Relaxed surfaces of Au5Zn8 (I-43m)

Miller indices refer to the conventional cell with roughly a = 9.3 Å. A slab's termination, or an adsorbate's site, needn't be the most stable one. Unless it was free, the lattice is the bulk crystal's, which may come from another functional.

A (110) slab with O2H added as an adsorbate (Au20HO2Zn32), relaxed in RPBE with the first 26 atoms held:
55
Lattice="8.2522 0 0 -2.7507 7.7803 0 0 0 26.2497" pbc="T T F"
Zn 1.093 1.546 6.291
Zn 5.31 3.63 6.323
Zn 2.644 3.739 6.338
Zn 1.652 6.216 6.323
Zn 3.82 1.17 6.452
Zn -0.17 3.992 6.452
Au 6.75 1.506 6.813
Au -0.83 6.866 6.813
Au 4.174 5.903 7.014
Zn 0.076 0.108 8.573
Zn 6.081 5.126 8.667
Zn 2.806 7.442 8.667
Au 1.876 2.653 8.778
Au 4.765 2.271 8.884
Au 0.553 5.249 8.884
Zn 2.853 0.182 9.2
Zn -0.779 2.75 9.2
Zn 3.341 4.725 9.706
Au 0.816 1.154 11.152
Zn 6.093 1.223 11.152
Zn 3.341 2.22 11.152
Zn 0.98 3.89 11.152
Au 5.881 3.89 11.152
Zn -0.878 6.152 11.152
Au 4.685 6.626 11.152
Au 1.707 6.841 11.152
Zn 3.274 4.775 12.56
Zn 2.99 0.149 13.082
Zn -0.869 2.713 13.123
Au 0.398 5.211 13.38
Zn 5.859 5.358 13.435
Au 1.833 2.59 13.509
Zn 3.068 7.691 13.458
Au 4.793 2.488 13.722
Zn 0.307 0.364 13.859
Zn 3.17 4.069 15.341
Zn 3.065 1.241 15.523
Zn 1.701 6.413 15.477
Au 4.358 6.46 15.469
Zn 0.411 3.595 15.586
Au -0.967 6.493 15.612
Au 6.678 1.535 15.814
Zn 5.875 4.121 15.915
Zn 0.535 0.644 17.141
Au 2.13 2.676 17.58
Au 0.67 7.653 17.786
Zn 4.889 2.136 17.86
Zn 3.23 7.252 17.881
Au -0.707 3.416 17.996
Au 4.097 4.676 17.953
Zn -1.687 5.757 18.349
Zn 1.336 5.139 18.357
O -2.252 7.578 19.061
O 4.582 7.603 19.661
H 7.323 0.754 19.969
